Relaxed structures from a DFT study of SiH2 adsorbed on bare W(110)

They can include metastable forms and reference structures, such as a clean host or a free molecule. Learned potentials proposed many of the starting structures, and made any amorphous part.

A slab (H2SiW64), relaxed in r2SCAN+rVV10 with the first 32 atoms held:
67
Lattice="10.9511 0 0 -3.6504 10.3248 0 0 0 24" pbc="T T F"
W 0.913 1.291 5
W 3.65 1.291 5
W 6.388 1.291 5
W 9.126 1.291 5
W 0 3.872 5
W 2.738 3.872 5
W 5.476 3.872 5
W 8.213 3.872 5
W -0.913 6.453 5
W 1.825 6.453 5
W 4.563 6.453 5
W 7.301 6.453 5
W -1.825 9.034 5
W 0.913 9.034 5
W 3.65 9.034 5
W 6.388 9.034 5
W 0 0 7.235
W 2.738 0 7.235
W 5.476 0 7.235
W 8.213 0 7.235
W -0.913 2.581 7.235
W 1.825 2.581 7.235
W 4.563 2.581 7.235
W 7.301 2.581 7.235
W -1.825 5.162 7.235
W 0.913 5.162 7.235
W 3.65 5.162 7.235
W 6.388 5.162 7.235
W -2.738 7.744 7.235
W 0 7.744 7.235
W 2.738 7.744 7.235
W 5.476 7.744 7.235
W 0.922 1.284 9.485
W 3.664 1.309 9.453
W 6.398 1.289 9.479
W 9.138 1.281 9.483
W 0 3.869 9.474
W 2.734 3.881 9.477
W 5.473 3.868 9.48
W 8.217 3.865 9.479
W 7.288 6.434 9.453
W -0.916 6.454 9.487
W 1.813 6.461 9.482
W 4.556 6.455 9.479
W -1.831 9.03 9.463
W 0.903 9.04 9.486
W 3.648 9.033 9.475
W 6.387 9.029 9.487
W -0.9 2.562 11.645
W 1.814 2.604 11.632
W 4.572 2.595 11.616
W 7.311 2.584 11.64
W -1.814 5.15 11.645
W 0.902 5.169 11.643
W 3.649 5.172 11.639
W 6.397 5.175 11.628
W 2.712 7.75 11.643
W 5.462 7.754 11.645
W 1.85 10.322 11.636
W 4.574 10.32 11.645
W 2.771 0.046 11.678
W -0.024 7.729 11.699
W 8.182 7.694 11.656
W 7.301 10.305 11.711
H 2.906 0.031 13.489
Si -1.895 9.058 13.509
H -1.895 9.041 14.994

A slab (H2SiW64), relaxed in r2SCAN+rVV10 with the first 32 atoms held:
67
Lattice="10.9511 0 0 -3.6504 10.3248 0 0 0 24" pbc="T T F"
W 0.913 1.291 5
W 3.65 1.291 5
W 6.388 1.291 5
W 9.126 1.291 5
W 0 3.872 5
W 2.738 3.872 5
W 5.476 3.872 5
W 8.213 3.872 5
W -0.913 6.453 5
W 1.825 6.453 5
W 4.563 6.453 5
W 7.301 6.453 5
W -1.825 9.034 5
W 0.913 9.034 5
W 3.65 9.034 5
W 6.388 9.034 5
W 0 0 7.235
W 2.738 0 7.235
W 5.476 0 7.235
W 8.213 0 7.235
W -0.913 2.581 7.235
W 1.825 2.581 7.235
W 4.563 2.581 7.235
W 7.301 2.581 7.235
W -1.825 5.162 7.235
W 0.913 5.162 7.235
W 3.65 5.162 7.235
W 6.388 5.162 7.235
W -2.738 7.744 7.235
W 0 7.744 7.235
W 2.738 7.744 7.235
W 5.476 7.744 7.235
W -0.014 3.85 9.444
W 0.917 1.283 9.478
W 3.65 1.292 9.475
W 6.385 1.299 9.478
W 9.124 1.289 9.475
W 2.733 3.877 9.491
W 5.463 3.881 9.484
W 8.203 3.871 9.477
W -0.911 6.446 9.484
W 1.823 6.459 9.486
W 4.557 6.459 9.489
W 7.301 6.453 9.474
W -1.81 9.024 9.482
W 0.921 9.034 9.488
W 6.402 9.035 9.469
W 3.664 9.051 9.454
W 5.465 0.013 11.64
W 8.205 0.004 11.621
W -0.91 2.579 11.619
W 1.835 2.566 11.644
W 4.551 2.602 11.642
W 7.298 2.579 11.642
W 0.861 5.086 11.643
W 6.38 5.153 11.636
W 9.11 5.163 11.64
W -2.713 7.733 11.641
W 5.511 7.744 11.646
W -0.902 10.312 11.641
W 7.302 10.311 11.634
W 3.613 5.164 11.736
W 0.019 7.739 11.726
W 2.781 7.816 11.68
H 4.116 6.956 12.751
Si 1.644 6.493 13.466
H 1.803 6.486 14.945

A slab (H2SiW64), relaxed in r2SCAN+rVV10 with the first 32 atoms held:
67
Lattice="10.9511 0 0 -3.6504 10.3248 0 0 0 24" pbc="T T F"
W 0.913 1.291 5
W 3.65 1.291 5
W 6.388 1.291 5
W 9.126 1.291 5
W 0 3.872 5
W 2.738 3.872 5
W 5.476 3.872 5
W 8.213 3.872 5
W -0.913 6.453 5
W 1.825 6.453 5
W 4.563 6.453 5
W 7.301 6.453 5
W -1.825 9.034 5
W 0.913 9.034 5
W 3.65 9.034 5
W 6.388 9.034 5
W 0 0 7.235
W 2.738 0 7.235
W 5.476 0 7.235
W 8.213 0 7.235
W -0.913 2.581 7.235
W 1.825 2.581 7.235
W 4.563 2.581 7.235
W 7.301 2.581 7.235
W -1.825 5.162 7.235
W 0.913 5.162 7.235
W 3.65 5.162 7.235
W 6.388 5.162 7.235
W -2.738 7.744 7.235
W 0 7.744 7.235
W 2.738 7.744 7.235
W 5.476 7.744 7.235
W 0.904 1.289 9.478
W 3.638 1.301 9.48
W 6.382 1.293 9.479
W 9.114 1.276 9.455
W 0.003 3.874 9.483
W 2.735 3.881 9.489
W 5.476 3.871 9.477
W 8.217 3.869 9.484
W 7.312 6.445 9.484
W -0.909 6.451 9.483
W 1.832 6.467 9.464
W 4.567 6.453 9.48
W -1.827 9.035 9.473
W 0.909 9.048 9.468
W 3.649 9.033 9.482
W 6.391 9.025 9.481
W 2.724 0.015 11.635
W 5.459 0.001 11.633
W 9.997 2.516 11.648
W 7.268 2.58 11.636
W 6.412 5.152 11.637
W 2.746 7.743 11.631
W 5.466 7.734 11.643
W 8.197 7.737 11.637
W -0.009 7.794 11.639
W -3.645 10.307 11.632
W 4.553 10.318 11.629
W 1.783 2.586 11.724
W 4.557 2.577 11.652
W 9.132 5.124 11.728
W 0.942 5.238 11.675
W 3.66 5.18 11.654
H -0.381 6.224 12.693
H 3.317 3.484 12.752
Si 0.073 3.754 13.465

A slab (H2SiW64), relaxed in rev-vdW-DF2 with the first 32 atoms held:
67
Lattice="10.9873 0 0 -3.6624 10.3589 0 0 0 24.0792" pbc="T T F"
W 0.916 1.295 5.016
W 3.662 1.295 5.016
W 6.409 1.295 5.016
W 9.156 1.295 5.016
W 0 3.885 5.016
W 2.747 3.885 5.016
W 5.494 3.885 5.016
W 8.24 3.885 5.016
W -0.916 6.474 5.016
W 1.831 6.474 5.016
W 4.578 6.474 5.016
W 7.325 6.474 5.016
W -1.831 9.064 5.016
W 0.916 9.064 5.016
W 3.662 9.064 5.016
W 6.409 9.064 5.016
W 0 0 7.259
W 2.747 0 7.259
W 5.494 0 7.259
W 8.24 0 7.259
W -0.916 2.59 7.259
W 1.831 2.59 7.259
W 4.578 2.59 7.259
W 7.325 2.59 7.259
W -1.831 5.179 7.259
W 0.916 5.179 7.259
W 3.662 5.179 7.259
W 6.409 5.179 7.259
W -2.747 7.77 7.259
W 0 7.77 7.259
W 2.747 7.77 7.259
W 5.494 7.77 7.259
W 0.925 1.288 9.513
W 3.677 1.315 9.478
W 6.42 1.293 9.506
W 9.169 1.284 9.512
W 0 3.882 9.502
W 2.743 3.894 9.505
W 5.491 3.881 9.508
W 8.245 3.879 9.506
W -0.919 6.474 9.514
W 1.818 6.483 9.511
W 4.571 6.477 9.507
W 7.311 6.454 9.476
W -1.837 9.06 9.488
W 0.905 9.07 9.513
W 3.659 9.063 9.503
W 6.407 9.059 9.514
W 2.781 0.048 11.709
W 5.518 0.002 11.666
W -0.902 2.571 11.678
W 1.824 2.613 11.664
W 4.589 2.605 11.651
W 7.335 2.592 11.672
W -1.821 5.166 11.676
W 0.905 5.187 11.676
W 3.661 5.189 11.672
W 6.416 5.19 11.66
W 8.207 7.718 11.684
W -0.021 7.755 11.729
W 2.722 7.776 11.676
W 5.479 7.777 11.676
W 7.324 10.342 11.739
W 4.59 10.353 11.678
H 2.904 0.035 13.532
Si -1.895 9.078 13.55
H -1.897 9.06 15.046

A slab (H2SiW64), relaxed in vdW-DF2 with the first 32 atoms held:
67
Lattice="11.2424 0 0 -3.7475 10.5994 0 0 0 24.6384" pbc="T T F"
W 0.937 1.325 5.133
W 3.747 1.325 5.133
W 6.558 1.325 5.133
W 9.369 1.325 5.133
W 0 3.975 5.133
W 2.811 3.975 5.133
W 5.622 3.975 5.133
W 8.431 3.975 5.133
W -0.937 6.625 5.133
W 1.873 6.625 5.133
W 4.684 6.625 5.133
W 7.495 6.625 5.133
W -1.874 9.274 5.133
W 0.937 9.274 5.133
W 3.747 9.274 5.133
W 6.558 9.274 5.133
W 0 0 7.427
W 2.811 0 7.427
W 5.622 0 7.427
W 8.431 0 7.427
W -0.937 2.65 7.427
W 1.873 2.65 7.427
W 4.684 2.65 7.427
W 7.495 2.65 7.427
W -1.874 5.299 7.427
W 0.937 5.299 7.427
W 3.747 5.299 7.427
W 6.558 5.299 7.427
W -2.811 7.95 7.427
W 0 7.95 7.427
W 2.811 7.95 7.427
W 5.622 7.95 7.427
W 0.949 1.318 9.738
W 3.762 1.344 9.703
W 6.568 1.323 9.73
W 9.382 1.313 9.736
W -0.001 3.973 9.725
W 2.807 3.984 9.729
W 5.619 3.971 9.733
W 8.436 3.968 9.729
W -0.943 6.627 9.739
W 1.861 6.634 9.734
W 4.676 6.626 9.731
W 7.481 6.602 9.7
W -1.881 9.274 9.721
W 0.924 9.282 9.739
W 3.744 9.274 9.726
W 6.557 9.265 9.739
W 5.644 0.003 11.939
W 1.869 2.669 11.935
W 4.697 2.665 11.927
W 7.506 2.652 11.948
W -1.868 5.286 11.95
W 0.924 5.305 11.949
W 3.747 5.309 11.947
W 6.567 5.313 11.936
W 5.609 7.958 11.947
W 2.844 0.043 12
W -0.922 2.63 11.953
W -0.014 7.922 11.994
W 8.406 7.895 11.979
W 2.784 7.958 11.95
W 4.696 10.594 11.954
W 7.483 10.593 12.02
H -0.802 10.496 13.847
Si -2.079 9.361 13.872
H -2.099 9.349 15.358

A slab (H2SiW64), relaxed in RPBE with the first 32 atoms held:
67
Lattice="11.0749 0 0 -3.6916 10.4415 0 0 0 24.2712" pbc="T T F"
W 0.923 1.306 5.057
W 3.691 1.306 5.057
W 6.46 1.306 5.057
W 9.229 1.306 5.057
W 0 3.916 5.057
W 2.769 3.916 5.057
W 5.538 3.916 5.057
W 8.306 3.916 5.057
W -0.923 6.526 5.057
W 1.846 6.526 5.057
W 4.615 6.526 5.057
W 7.383 6.526 5.057
W -1.846 9.136 5.057
W 0.923 9.136 5.057
W 3.691 9.136 5.057
W 6.46 9.136 5.057
W 0 0 7.317
W 2.769 0 7.317
W 5.538 0 7.317
W 8.306 0 7.317
W -0.923 2.61 7.317
W 1.846 2.61 7.317
W 4.615 2.61 7.317
W 7.384 2.61 7.317
W -1.846 5.22 7.317
W 0.923 5.22 7.317
W 3.691 5.22 7.317
W 6.46 5.22 7.317
W -2.769 7.831 7.317
W 0 7.831 7.317
W 2.769 7.831 7.317
W 5.538 7.831 7.317
W 0.934 1.297 9.593
W 3.706 1.326 9.557
W 6.472 1.304 9.584
W 9.243 1.294 9.591
W 0 3.913 9.581
W 2.764 3.926 9.584
W 5.535 3.912 9.587
W 8.311 3.909 9.585
W -0.927 6.526 9.593
W 1.831 6.535 9.59
W 4.606 6.528 9.585
W 7.369 6.505 9.556
W -1.851 9.131 9.569
W 0.911 9.143 9.593
W 3.689 9.136 9.582
W 6.46 9.131 9.593
W 4.626 2.626 11.742
W 2.804 0.049 11.808
W 5.563 0.001 11.758
W -0.908 2.59 11.77
W 1.838 2.635 11.757
W 7.395 2.612 11.764
W -1.835 5.207 11.769
W 0.911 5.229 11.769
W 3.689 5.231 11.763
W 6.468 5.232 11.751
W -0.023 7.818 11.828
W 2.742 7.838 11.769
W 5.522 7.838 11.769
W 8.272 7.779 11.782
W 4.628 10.435 11.77
W 7.383 10.42 11.835
H 2.897 0.058 13.637
Si -1.897 9.143 13.651
H -1.897 9.131 15.15

A slab (H2SiW64), relaxed in rev-vdW-DF2 with the first 32 atoms held:
67
Lattice="10.9873 0 0 -3.6624 10.3589 0 0 0 24.0792" pbc="T T F"
W 0.916 1.295 5.016
W 3.662 1.295 5.016
W 6.409 1.295 5.016
W 9.156 1.295 5.016
W 0 3.885 5.016
W 2.747 3.885 5.016
W 5.494 3.885 5.016
W 8.24 3.885 5.016
W -0.916 6.474 5.016
W 1.831 6.474 5.016
W 4.578 6.474 5.016
W 7.325 6.474 5.016
W -1.831 9.064 5.016
W 0.916 9.064 5.016
W 3.662 9.064 5.016
W 6.409 9.064 5.016
W 0 0 7.259
W 2.747 0 7.259
W 5.494 0 7.259
W 8.24 0 7.259
W -0.916 2.59 7.259
W 1.831 2.59 7.259
W 4.578 2.59 7.259
W 7.325 2.59 7.259
W -1.831 5.179 7.259
W 0.916 5.179 7.259
W 3.662 5.179 7.259
W 6.409 5.179 7.259
W -2.747 7.77 7.259
W 0 7.77 7.259
W 2.747 7.77 7.259
W 5.494 7.77 7.259
W 0.907 1.293 9.504
W 3.65 1.306 9.507
W 6.403 1.298 9.506
W 9.144 1.282 9.481
W 0.003 3.886 9.51
W 2.743 3.894 9.517
W 5.494 3.883 9.503
W 8.243 3.882 9.511
W -0.913 6.473 9.511
W 1.837 6.488 9.49
W 4.581 6.475 9.506
W 7.335 6.466 9.51
W -1.833 9.066 9.5
W 0.912 9.078 9.494
W 3.661 9.063 9.508
W 6.412 9.056 9.509
W 2.732 0.014 11.666
W 5.475 0.002 11.665
W 10.029 2.526 11.679
W 4.575 2.583 11.682
W 7.293 2.588 11.667
W 3.669 5.201 11.685
W 6.431 5.17 11.668
W 0.944 5.255 11.706
W -0.01 7.821 11.672
W 2.754 7.77 11.664
W 5.484 7.761 11.675
W 8.223 7.764 11.669
W 7.328 10.343 11.663
W 4.569 10.353 11.662
W 1.79 2.594 11.75
W 9.157 5.143 11.752
H -0.366 6.241 12.739
H 3.327 3.486 12.792
Si 0.083 3.758 13.519

A slab (H2SiW64), relaxed in vdW-DF2 with the first 32 atoms held:
67
Lattice="11.2424 0 0 -3.7475 10.5994 0 0 0 24.6384" pbc="T T F"
W 0.937 1.325 5.133
W 3.747 1.325 5.133
W 6.558 1.325 5.133
W 9.369 1.325 5.133
W 0 3.975 5.133
W 2.811 3.975 5.133
W 5.622 3.975 5.133
W 8.431 3.975 5.133
W -0.937 6.625 5.133
W 1.873 6.625 5.133
W 4.684 6.625 5.133
W 7.495 6.625 5.133
W -1.874 9.274 5.133
W 0.937 9.274 5.133
W 3.747 9.274 5.133
W 6.558 9.274 5.133
W 0 0 7.427
W 2.811 0 7.427
W 5.622 0 7.427
W 8.431 0 7.427
W -0.937 2.65 7.427
W 1.873 2.65 7.427
W 4.684 2.65 7.427
W 7.495 2.65 7.427
W -1.874 5.299 7.427
W 0.937 5.299 7.427
W 3.747 5.299 7.427
W 6.558 5.299 7.427
W -2.811 7.95 7.427
W 0 7.95 7.427
W 2.811 7.95 7.427
W 5.622 7.95 7.427
W 0.926 1.327 9.733
W 3.734 1.334 9.734
W 6.551 1.324 9.728
W 9.357 1.31 9.705
W 0.003 3.974 9.734
W 2.808 3.983 9.741
W 5.623 3.972 9.727
W 8.437 3.966 9.735
W -0.933 6.627 9.735
W 1.885 6.639 9.713
W 4.691 6.626 9.731
W 7.508 6.616 9.735
W -1.877 9.276 9.723
W 0.932 9.283 9.731
W 3.751 9.273 9.734
W 6.562 9.265 9.733
W 2.801 0.013 11.941
W 5.607 0.014 11.945
W 7.466 2.64 11.942
W 6.59 5.283 11.943
W -2.794 7.931 11.948
W 5.611 7.931 11.95
W -0.027 8.002 11.945
W 4.678 10.584 11.935
W 7.5 10.579 11.936
W 4.685 2.635 11.955
W 10.271 2.594 11.971
W 1.822 2.667 12.029
W -1.864 5.282 12.005
W 3.78 5.312 11.959
W 0.965 5.365 11.991
W 2.838 7.945 11.962
H 3.427 3.556 13.067
H 1.297 7.134 13.057
Si -0.005 3.959 13.822

A slab (H2SiW64), relaxed in RPBE with the first 32 atoms held:
67
Lattice="11.0749 0 0 -3.6916 10.4415 0 0 0 24.2712" pbc="T T F"
W 0.923 1.306 5.057
W 3.691 1.306 5.057
W 6.46 1.306 5.057
W 9.229 1.306 5.057
W 0 3.916 5.057
W 2.769 3.916 5.057
W 5.538 3.916 5.057
W 8.306 3.916 5.057
W -0.923 6.526 5.057
W 1.846 6.526 5.057
W 4.615 6.526 5.057
W 7.383 6.526 5.057
W -1.846 9.136 5.057
W 0.923 9.136 5.057
W 3.691 9.136 5.057
W 6.46 9.136 5.057
W 0 0 7.317
W 2.769 0 7.317
W 5.538 0 7.317
W 8.306 0 7.317
W -0.923 2.61 7.317
W 1.846 2.61 7.317
W 4.615 2.61 7.317
W 7.384 2.61 7.317
W -1.846 5.22 7.317
W 0.923 5.22 7.317
W 3.691 5.22 7.317
W 6.46 5.22 7.317
W -2.769 7.831 7.317
W 0 7.831 7.317
W 2.769 7.831 7.317
W 5.538 7.831 7.317
W 0.913 1.304 9.584
W 3.678 1.316 9.586
W 6.453 1.308 9.585
W 9.217 1.291 9.559
W 0.003 3.917 9.589
W 2.764 3.926 9.596
W 5.538 3.914 9.582
W 8.31 3.912 9.591
W -0.919 6.523 9.589
W 1.851 6.541 9.569
W 4.618 6.526 9.585
W 7.395 6.518 9.589
W -1.848 9.138 9.579
W 3.69 9.135 9.587
W 6.463 9.127 9.587
W 0.919 9.15 9.574
W 2.754 0.014 11.758
W 5.518 0.002 11.757
W 10.11 2.546 11.777
W 1.802 2.616 11.849
W 4.608 2.606 11.776
W 7.35 2.607 11.759
W 3.698 5.242 11.777
W 6.484 5.211 11.76
W 9.232 5.183 11.85
W 0.951 5.299 11.805
W 2.776 7.831 11.755
W 5.528 7.822 11.766
W 8.289 7.825 11.76
W -0.01 7.88 11.765
W 4.604 10.435 11.752
W 7.386 10.425 11.755
H -0.362 6.291 12.837
H 3.355 3.514 12.881
Si 0.085 3.788 13.622
